Relaxed surfaces of Zn3Ni20B6 (Fm-3m)

Miller indices refer to the conventional cell with roughly a = 10.5 Å. A slab's termination, or an adsorbate's site, needn't be the most stable one. Unless it was free, the lattice is the bulk crystal's, which may come from another functional.

A (111) slab (12 B, 40 Ni and 6 Zn atoms), relaxed in RPBE with the first 41 atoms held:
58
Lattice="7.4961 0 0 -3.7481 6.4918 0 0 0 25.2982" pbc="T T F"
Zn 3.748 2.164 5.44
Ni -1.238 2.181 5.853
Ni 1.238 2.181 5.853
Ni -2.478 4.329 5.853
Ni 2.478 4.329 5.853
Ni -1.24 6.473 5.853
Ni 1.24 6.473 5.853
Ni 0 4.328 6.609
Zn 0 0 6.705
B -1.666 3.366 7.441
B 1.666 3.366 7.441
B 0 6.251 7.441
Ni 2.5 1.443 7.819
Ni 4.996 1.443 7.819
Ni 3.748 3.605 7.819
Ni 0 2.232 8.086
Ni -1.815 5.376 8.086
Ni 1.815 5.376 8.086
Ni -1.745 3.32 9.513
Ni 1.745 3.32 9.513
Ni 0 6.343 9.513
Ni 1.266 0.731 9.793
Ni 6.23 0.731 9.793
Ni 3.748 5.03 9.793
B 0 2.378 10.179
B -1.689 5.303 10.179
B 1.689 5.303 10.179
Zn 3.748 2.164 10.33
Ni 0 4.328 10.938
Zn 0 0 11.861
Ni 2.532 0 11.861
Ni 4.964 0 11.861
Ni -1.266 2.193 11.861
Ni 1.266 2.193 11.861
Ni -2.482 4.299 11.861
Ni 2.482 4.299 11.861
Ni 3.748 2.164 12.783
Zn 0 4.328 13.391
B 2.06 1.189 13.542
B 5.437 1.189 13.542
B 3.748 4.114 13.542
Ni 0 1.485 13.939
Ni -2.462 5.749 13.939
Ni 2.462 5.749 13.939
Ni 3.748 0.133 14.203
Ni 1.989 3.18 14.203
Ni 5.507 3.18 14.203
Ni 2.002 1.156 15.623
Ni 5.494 1.156 15.623
Ni 3.748 4.18 15.623
Ni 0 2.881 15.988
Ni -1.253 5.052 15.988
Ni 1.253 5.052 15.988
Zn 0 0 16.25
B 3.748 0.242 16.236
B 2.084 3.125 16.236
B 5.412 3.125 16.236
Ni 3.748 2.164 16.971

A (111) slab with CO2H added as an adsorbate (12 B, 1 C, 1 H, 40 Ni, 2 O and 6 Zn atoms), relaxed in RPBE with the first 40 atoms held:
62
Lattice="7.4961 0 0 -3.7481 6.4918 0 0 0 25.2982" pbc="T T F"
Ni 3.748 2.164 5.83
Zn 0 0 6.546
B 3.748 0.241 6.566
B 2.083 3.125 6.566
B 5.413 3.125 6.566
Ni 0 2.879 6.822
Ni -1.255 5.052 6.822
Ni 1.255 5.052 6.822
Ni 2.001 1.155 7.177
Ni 5.495 1.155 7.177
Ni 3.748 4.181 7.177
Ni 3.748 0.131 8.599
Ni 1.988 3.18 8.599
Ni 5.508 3.18 8.599
Ni 0 1.462 8.87
Ni -2.482 5.761 8.87
Ni 2.482 5.761 8.87
B 2.06 1.189 9.256
B 5.437 1.189 9.256
B 3.748 4.114 9.256
Zn 0 4.328 9.408
Ni 3.748 2.164 10.015
Zn 0 0 10.938
Ni 2.532 0 10.938
Ni 4.964 0 10.938
Ni -1.266 2.193 10.938
Ni 1.266 2.193 10.938
Ni -2.482 4.299 10.938
Ni 2.482 4.299 10.938
Ni 0 4.328 11.861
Zn 3.748 2.164 12.468
B 0 2.378 12.619
B -1.689 5.303 12.619
B 1.689 5.303 12.619
Ni 1.266 0.731 13.005
Ni 6.23 0.731 13.005
Ni 3.748 5.03 13.005
Ni -1.745 3.32 13.285
Ni 1.745 3.32 13.285
Ni 0 6.343 13.285
Ni 0.002 2.244 14.701
Ni -1.801 5.376 14.703
Ni 1.805 5.365 14.729
Ni 2.5 1.446 14.973
Ni 4.999 1.421 15.01
Ni 3.726 3.605 14.98
B -1.677 3.373 15.347
B 1.661 3.37 15.346
B 0.019 6.258 15.379
Zn 0.005 0.012 15.98
Ni -0.01 4.325 16.159
Ni -1.232 2.212 16.93
Ni 1.229 2.191 16.926
Ni -2.474 4.347 16.937
Ni -1.271 6.484 16.923
Ni 5.005 0.006 17.034
Ni 2.535 4.346 17.028
Zn 3.743 2.173 17.29
C 2.214 4.904 18.792
O 1.6 5.997 18.964
O 2.571 4.215 19.904
H 2.252 4.733 20.677

A (111) slab with CO2H added as an adsorbate (12 B, 1 C, 1 H, 40 Ni, 2 O and 6 Zn atoms), relaxed in RPBE with the first 41 atoms held:
62
Lattice="7.4961 0 0 -3.7481 6.4918 0 0 0 25.2982" pbc="T T F"
Zn 3.748 2.164 5.44
Ni -1.238 2.181 5.853
Ni 1.238 2.181 5.853
Ni -2.478 4.329 5.853
Ni 2.478 4.329 5.853
Ni -1.24 6.473 5.853
Ni 1.24 6.473 5.853
Ni 0 4.328 6.609
Zn 0 0 6.705
B -1.666 3.366 7.441
B 1.666 3.366 7.441
B 0 6.251 7.441
Ni 2.5 1.443 7.819
Ni 4.996 1.443 7.819
Ni 3.748 3.605 7.819
Ni 0 2.232 8.086
Ni -1.815 5.376 8.086
Ni 1.815 5.376 8.086
Ni -1.745 3.32 9.513
Ni 1.745 3.32 9.513
Ni 0 6.343 9.513
Ni 1.266 0.731 9.793
Ni 6.23 0.731 9.793
Ni 3.748 5.03 9.793
B 0 2.378 10.179
B -1.689 5.303 10.179
B 1.689 5.303 10.179
Zn 3.748 2.164 10.33
Ni 0 4.328 10.938
Zn 0 0 11.861
Ni 2.532 0 11.861
Ni 4.964 0 11.861
Ni -1.266 2.193 11.861
Ni 1.266 2.193 11.861
Ni -2.482 4.299 11.861
Ni 2.482 4.299 11.861
Ni 3.748 2.164 12.783
Zn 0 4.328 13.391
B 2.06 1.189 13.542
B 5.437 1.189 13.542
B 3.748 4.114 13.542
Ni 0 1.493 13.937
Ni -2.463 5.767 13.935
Ni 2.463 5.767 13.935
Ni 3.748 0.129 14.248
Ni 1.991 3.171 14.175
Ni 5.505 3.171 14.175
Ni 3.748 4.178 15.592
Ni 2.083 1.193 15.657
Ni 5.413 1.193 15.657
Ni -1.263 5.011 15.9
Ni 1.263 5.011 15.9
Ni 0 2.855 15.968
Zn 0 0.05 16.156
B 2.073 3.16 16.212
B 5.424 3.16 16.212
B 3.748 0.118 16.5
Ni 3.748 2.372 17.143
C 3.748 0.111 18.122
H 0 4.727 18.274
O 3.748 1.216 18.74
O 0 5.503 18.885

A (111) slab with CO2H added as an adsorbate (12 B, 1 C, 1 H, 40 Ni, 2 O and 6 Zn atoms), relaxed in RPBE with the first 40 atoms held:
62
Lattice="7.4961 0 0 -3.7481 6.4918 0 0 0 25.2982" pbc="T T F"
Ni 3.748 2.164 5.83
Zn 0 0 6.546
B 3.748 0.241 6.566
B 2.083 3.125 6.566
B 5.413 3.125 6.566
Ni 0 2.879 6.822
Ni -1.255 5.052 6.822
Ni 1.255 5.052 6.822
Ni 2.001 1.155 7.177
Ni 5.495 1.155 7.177
Ni 3.748 4.181 7.177
Ni 3.748 0.131 8.599
Ni 1.988 3.18 8.599
Ni 5.508 3.18 8.599
Ni 0 1.462 8.87
Ni -2.482 5.761 8.87
Ni 2.482 5.761 8.87
B 2.06 1.189 9.256
B 5.437 1.189 9.256
B 3.748 4.114 9.256
Zn 0 4.328 9.408
Ni 3.748 2.164 10.015
Zn 0 0 10.938
Ni 2.532 0 10.938
Ni 4.964 0 10.938
Ni -1.266 2.193 10.938
Ni 1.266 2.193 10.938
Ni -2.482 4.299 10.938
Ni 2.482 4.299 10.938
Ni 0 4.328 11.861
Zn 3.748 2.164 12.468
B 0 2.378 12.619
B -1.689 5.303 12.619
B 1.689 5.303 12.619
Ni 1.266 0.731 13.005
Ni 6.23 0.731 13.005
Ni 3.748 5.03 13.005
Ni -1.745 3.32 13.285
Ni 1.745 3.32 13.285
Ni 0 6.343 13.285
Ni 0 2.225 14.699
Ni -1.799 5.383 14.716
Ni 1.799 5.383 14.716
Ni 2.491 1.397 15.01
Ni 5.005 1.397 15.01
Ni 3.748 3.577 14.955
B -1.67 3.355 15.338
B 1.67 3.355 15.338
B 0 6.254 15.408
Zn 0 0.004 16.006
Ni 0 4.309 16.13
Ni -1.223 2.198 16.93
Ni 1.223 2.198 16.93
Ni -2.489 4.323 16.906
Ni 2.489 4.323 16.906
Ni -1.262 6.47 17.04
Ni 1.262 6.47 17.04
Zn 3.748 2.19 17.248
O -1.145 6.07 18.976
O 1.145 6.07 18.976
C 0 5.942 19.519
H 0 5.7 20.599
